Relaxed surfaces of La3Ni3Zn (Cmcm)

Miller indices refer to the conventional cell with roughly a = 4.3 Å, b = 10.2 Å, c = 13.6 Å. A slab's termination, or an adsorbate's site, needn't be the most stable one. Unless it was free, the lattice is the bulk crystal's, which may come from another functional.

A (001) slab with La3NiZn beyond the crystal's formula (La18Ni16Zn6), relaxed in r2SCAN:
40
Lattice="4.2844 0 0 0 10.0612 0 0 0 36.1229" pbc="T T F"
La 0 0.33 8.181
La 2.142 7.485 9.639
La 0 3.287 9.665
Ni 2.142 0.622 9.937
Ni 0 5.728 10.69
Zn 0 9.976 11.099
Zn 2.142 4.866 11.407
Ni 2.142 9.26 12.149
La 2.142 1.904 12.493
Ni 0 3.993 12.457
La 0 7.324 12.712
La 2.142 4.854 14.609
Ni 2.142 8.152 14.579
La 0 0.049 14.698
Ni 0 2.969 14.755
La 0 7.18 16.558
La 2.142 2.14 16.712
Ni 2.142 9.364 16.904
Ni 0 4.288 16.958
Zn 0 0 18.061
Zn 2.142 5.031 18.061
Ni 2.142 0.698 19.219
Ni 0 5.773 19.165
La 2.142 7.922 19.411
La 0 2.881 19.564
Ni 0 7.092 21.368
La 0 10.012 21.425
Ni 2.142 1.909 21.544
La 2.142 5.207 21.513
La 0 2.737 23.411
La 2.142 8.157 23.63
Ni 0 6.069 23.666
Ni 2.142 0.802 23.974
Zn 2.142 5.195 24.716
Zn 0 0.085 25.024
Ni 0 4.333 25.433
Ni 2.142 9.439 26.186
La 2.142 2.577 26.484
La 0 6.774 26.457
La 0 9.731 27.942

A (001) slab with La4Ni2Zn2 beyond the crystal's formula (La16Ni14Zn6), relaxed in r2SCAN:
36
Lattice="4.2844 0 0 0 10.0612 0 0 0 32.1433" pbc="T T F"
La 2.142 8.5 7.648
La 0 2.747 7.846
Ni 2.142 0.848 8.61
Zn 2.142 4.949 9.204
Zn 0 9.952 9.311
La 0 6.926 10.346
Ni 0 4.127 10.396
Ni 2.142 9.066 10.382
La 2.142 2.224 10.771
La 0 9.859 12.547
Ni 0 3.079 12.736
La 2.142 5.1 12.718
Ni 2.142 8.02 12.701
La 2.142 2.112 14.613
La 0 7.166 14.688
Ni 0 4.323 14.941
Ni 2.142 9.299 14.936
Zn 0 0 16.072
Zn 2.142 5.031 16.072
Ni 2.142 0.762 17.207
Ni 0 5.738 17.202
La 0 2.895 17.455
La 2.142 7.949 17.53
Ni 2.142 2.041 19.442
La 2.142 4.961 19.426
Ni 0 6.983 19.408
La 0 0.202 19.596
La 2.142 7.837 21.372
Ni 0 5.934 21.748
Ni 2.142 0.995 21.761
La 0 3.135 21.798
Zn 0 0.109 22.832
Zn 2.142 5.112 22.939
Ni 2.142 9.214 23.534
La 0 7.315 24.297
La 2.142 1.561 24.495

A (001) slab with La2 beyond the crystal's formula (La14Ni12Zn4), relaxed in r2SCAN:
30
Lattice="4.2844 0 0 0 10.0612 0 0 0 29.2953" pbc="T T F"
La 0 0.697 7.705
La 2.142 4.993 7.89
Ni 2.142 2.108 8.512
La 2.142 7.984 9.633
Ni 0 5.74 9.853
La 0 3.058 10.025
Ni 2.142 0.467 10.226
Zn 2.142 5.081 11.187
Zn 0 9.923 11.2
Ni 0 4.298 12.418
Ni 2.142 9.166 12.415
La 0 7.131 12.612
La 2.142 2.024 12.65
Ni 0 2.919 14.588
La 2.142 4.915 14.606
Ni 2.142 7.95 14.707
La 0 9.946 14.689
La 0 7.055 16.645
La 2.142 2.1 16.684
Ni 0 4.136 16.88
Ni 2.142 9.329 16.877
Zn 0 0.05 18.108
Zn 2.142 4.893 18.096
Ni 0 5.497 19.069
La 2.142 8.089 19.27
Ni 2.142 0.71 19.442
La 0 2.954 19.662
Ni 0 7.138 20.783
La 0 10.024 21.405
La 2.142 5.727 21.59

A (001) slab with La2Ni2Zn beyond the crystal's formula (La8Ni8Zn3), relaxed in r2SCAN:
19
Lattice="4.2844 0 0 2.1422 5.0306 0 0 0 32.1433" pbc="T T F"
La 2.142 2.245 7.756
Ni 4.284 4.253 8.484
Zn 4.284 0.128 9.201
Ni 2.142 0.964 10.295
La 4.284 2.949 10.689
La 4.284 0.089 12.677
Ni 2.142 2.01 12.683
La 4.284 2.897 14.648
Ni 2.142 0.722 14.944
Zn 0 0 16.072
Ni 4.284 4.309 17.199
La 2.142 2.134 17.495
Ni 4.284 3.021 19.46
La 2.142 4.942 19.466
La 2.142 2.082 21.455
Ni 4.284 4.067 21.848
Zn 2.142 4.903 22.943
Ni 2.142 0.778 23.659
La 4.284 2.786 24.387

A (001) slab with La2Zn beyond the crystal's formula (La8Ni6Zn3), relaxed in r2SCAN:
17
Lattice="4.2844 0 0 2.1422 5.0306 0 0 0 32.1433" pbc="T T F"
La 4.284 3.661 7.881
Zn 4.284 0.065 9.379
La 2.142 2.112 10.476
Ni 4.284 4.159 10.519
Ni 4.284 2.976 12.74
La 2.142 4.972 12.667
La 2.142 2.115 14.649
Ni 4.284 4.291 14.941
Zn 0 0 16.072
Ni 2.142 0.739 17.202
La 4.284 2.916 17.494
Ni 2.142 2.054 19.404
La 4.284 0.059 19.477
Ni 2.142 0.872 21.624
La 4.284 2.919 21.667
Zn 2.142 4.966 22.764
La 2.142 1.369 24.262

A (001) slab with La2Zn3 beyond the crystal's formula (La8Ni6Zn5), relaxed in r2SCAN:
19
Lattice="4.2844 0 0 2.1422 5.0306 0 0 0 32.1433" pbc="T T F"
La 2.142 2.32 7.648
Zn 4.284 4.434 8.118
Zn 4.284 0.266 9.16
Ni 2.142 0.998 10.27
La 4.284 2.937 10.731
La 4.284 0.078 12.655
Ni 2.142 2.016 12.675
La 4.284 2.91 14.666
Ni 2.142 0.722 14.932
Zn 0 0 16.072
Ni 4.284 4.309 17.211
La 2.142 2.121 17.477
Ni 4.284 3.015 19.468
La 2.142 4.953 19.488
La 2.142 2.093 21.413
Ni 4.284 4.033 21.873
Zn 2.142 4.764 22.983
Zn 2.142 0.597 24.025
La 4.284 2.71 24.496

A (001) slab with La4 beyond the crystal's formula (La16Ni12Zn4), relaxed in r2SCAN:
32
Lattice="4.2844 0 0 0 10.0612 0 0 0 33.2748" pbc="T T F"
La 0 2.978 8.031
Ni 2.142 2.229 9.673
La 0 0.028 9.808
La 2.142 5.334 10.153
La 0 2.796 11.71
Ni 2.142 0.641 11.944
La 2.142 8.03 11.932
Ni 0 5.671 12.191
Zn 0 10.014 13.17
Zn 2.142 4.973 13.284
Ni 0 4.244 14.403
Ni 2.142 9.301 14.372
La 2.142 2.142 14.584
La 0 7.074 14.676
La 0 9.966 16.547
Ni 0 2.954 16.622
La 2.142 4.935 16.728
Ni 2.142 7.984 16.653
La 2.142 2.043 18.599
La 0 7.173 18.691
Ni 0 4.271 18.903
Ni 2.142 9.275 18.872
Zn 0 10.004 19.99
Zn 2.142 4.984 20.105
Ni 2.142 0.64 21.083
La 0 2.999 21.343
Ni 0 5.671 21.331
La 2.142 7.826 21.565
La 0 0.303 23.122
La 2.142 5.059 23.467
Ni 0 7.26 23.601
La 2.142 8.008 25.244

A (001) slab with La5NiZn beyond the crystal's formula (La20Ni16Zn6), relaxed in r2SCAN:
42
Lattice="4.2844 0 0 0 10.0612 0 0 0 38.9709" pbc="T T F"
La 0 6.085 8.107
Zn 2.142 4.927 9.698
La 0 2.768 10.473
Ni 0 5.815 10.668
La 2.142 7.97 10.685
Ni 2.142 2.222 12.608
La 0 0.166 12.745
Ni 0 7.295 12.711
La 2.142 5.112 12.755
La 0 2.904 14.605
La 2.142 7.985 14.657
Ni 2.142 0.745 14.923
Ni 0 5.782 14.99
Zn 0 0.038 16.077
Zn 2.142 5.065 16.096
Ni 0 4.351 17.207
Ni 2.142 9.404 17.224
La 2.142 2.187 17.481
La 0 7.217 17.494
La 0 0 19.485
Ni 0 3.053 19.485
La 2.142 5.009 19.485
Ni 2.142 8.067 19.485
La 2.142 2.187 21.49
La 0 7.217 21.477
Ni 2.142 9.404 21.747
Ni 0 4.351 21.764
Zn 0 0.038 22.894
Zn 2.142 5.065 22.875
Ni 2.142 0.745 24.047
Ni 0 5.782 23.981
La 2.142 7.985 24.314
La 0 2.904 24.366
La 0 0.166 26.226
La 2.142 5.112 26.216
Ni 0 7.295 26.26
Ni 2.142 2.222 26.363
Ni 0 5.815 28.303
La 2.142 7.97 28.286
La 0 2.768 28.498
Zn 2.142 4.927 29.272
La 0 6.085 30.864

A (001) slab with La6Ni4 beyond the crystal's formula (La18Ni16Zn4), relaxed in r2SCAN:
38
Lattice="4.2844 0 0 0 10.0612 0 0 0 33.8577" pbc="T T F"
La 2.142 7.377 7.855
La 0 3.077 8.065
Ni 0 5.763 8.467
La 0 0.069 10.003
Ni 2.142 2.237 10.03
Ni 0 7.331 10.238
La 2.142 5.081 10.356
La 0 2.774 12.04
La 2.142 7.999 12.099
Ni 2.142 0.689 12.278
Ni 0 5.745 12.539
Zn 0 10.044 13.484
Zn 2.142 5.014 13.572
Ni 2.142 9.388 14.646
Ni 0 4.268 14.67
La 2.142 2.137 14.911
La 0 7.167 14.96
Ni 0 2.969 16.929
La 2.142 4.928 16.929
Ni 2.142 8.016 16.929
La 0 10.021 16.929
La 2.142 2.137 18.946
La 0 7.167 18.898
Ni 0 4.268 19.188
Ni 2.142 9.388 19.211
Zn 2.142 5.014 20.286
Zn 0 10.044 20.373
Ni 0 5.745 21.318
Ni 2.142 0.689 21.579
La 0 2.774 21.817
La 2.142 7.999 21.758
La 2.142 5.081 23.502
Ni 0 7.331 23.619
Ni 2.142 2.237 23.828
La 0 0.069 23.855
Ni 0 5.763 25.391
La 0 3.077 25.793
La 2.142 7.377 26.003

A (001) slab with La2 beyond the crystal's formula (La14Ni12Zn4), relaxed in r2SCAN:
30
Lattice="5.4677 0 0 2.1105 7.8838 0 0 0 29.2953" pbc="T T F"
La 0.493 0.331 7.795
La 3.865 3.897 7.922
Ni 1.096 2.763 8.397
La 6.501 5.185 9.733
Ni 3.524 6.17 9.905
La 2.779 1.06 9.959
Ni 5.151 2.21 10.215
Zn 3.702 3.949 11.187
Zn 2.101 7.842 11.221
Ni 2.211 5.606 12.339
Ni 3.911 1.665 12.456
La 1.093 2.815 12.643
La 4.844 6.686 12.677
Ni 6.472 5.083 14.612
La 7.472 7.84 14.628
Ni 2.683 1.141 14.683
La 3.683 3.898 14.667
La 1.055 2.744 16.618
La 4.882 6.757 16.653
Ni 2.232 5.607 16.839
Ni 3.89 1.664 16.956
Zn 5.381 0.007 18.108
Zn 3.78 3.9 18.075
Ni 3.472 6.152 19.08
La 6.568 5.002 19.336
Ni 5.203 2.228 19.39
La 2.712 1.243 19.562
Ni 4.885 6.705 20.898
La 2.186 7.839 21.374
La 4.282 4.273 21.5

A (001) slab with La6Ni2 beyond the crystal's formula (La18Ni14Zn4), relaxed in r2SCAN:
36
Lattice="4.2844 0 0 0 10.0612 0 0 0 33.8577" pbc="T T F"
La 2.142 7.254 8.128
La 0 3.408 8.31
La 0 0.101 9.889
Ni 0 7.076 9.907
Ni 2.142 2.126 10.057
La 2.142 4.972 10.548
La 2.142 7.902 11.983
La 0 2.673 12.11
Ni 2.142 0.582 12.211
Ni 0 5.622 12.621
Zn 0 9.948 13.407
Zn 2.142 4.928 13.664
Ni 2.142 9.305 14.524
Ni 0 4.185 14.781
La 0 7.074 14.911
La 2.142 2.085 14.955
Ni 2.142 7.964 16.833
La 0 9.929 16.824
Ni 0 2.934 17.025
La 2.142 4.899 17.034
La 2.142 2.044 18.947
La 0 7.116 18.903
Ni 2.142 9.215 19.077
Ni 0 4.274 19.333
Zn 0 9.959 20.194
Zn 2.142 4.917 20.451
Ni 2.142 0.592 21.237
Ni 0 5.612 21.647
La 2.142 7.704 21.747
La 0 2.871 21.875
La 0 10.003 23.31
Ni 0 7.156 23.8
Ni 2.142 2.045 23.951
La 2.142 5.132 23.969
La 2.142 8.438 25.548
La 0 2.223 25.73

A (001) slab with La10Ni8 beyond the crystal's formula (La22Ni20Zn4), relaxed in r2SCAN:
46
Lattice="5.4677 0 0 2.1105 7.8838 0 0 0 38.9709" pbc="T T F"
La 0.677 0.348 8.423
La 3.988 3.882 8.42
Ni 1.34 2.795 8.844
Ni 3.752 6.361 10.256
La 6.534 5.282 10.356
La 2.902 1.305 10.747
Ni 5.398 2.462 10.736
La 3.861 4.389 12.592
La 0.184 0.267 12.651
Ni 5.001 7.031 12.661
Ni 1.034 3.091 12.891
La 2.728 1.589 14.619
La 6.454 5.502 14.638
Ni 3.633 6.649 14.932
Ni 5.308 2.717 15.021
Zn 5.497 0.453 16.073
Zn 3.786 4.394 16.066
Ni 3.959 2.129 17.211
Ni 2.307 6.088 17.198
La 1.13 3.273 17.493
La 4.921 7.216 17.487
La 5.407 0.44 19.485
Ni 2.743 1.634 19.485
La 3.724 4.381 19.485
Ni 6.547 5.594 19.485
La 1.13 3.273 21.478
La 4.921 7.216 21.484
Ni 3.959 2.129 21.76
Ni 2.307 6.088 21.773
Zn 5.497 0.453 22.898
Zn 3.786 4.394 22.905
Ni 5.308 2.717 23.95
Ni 3.633 6.649 24.039
La 6.454 5.502 24.333
La 2.728 1.589 24.352
Ni 1.034 3.091 26.08
La 0.184 0.267 26.32
Ni 5.001 7.031 26.31
La 3.861 4.389 26.379
La 2.902 1.305 28.224
Ni 5.398 2.462 28.235
La 6.534 5.282 28.615
Ni 3.752 6.361 28.715
Ni 1.34 2.795 30.127
La 0.677 0.348 30.548
La 3.988 3.882 30.551
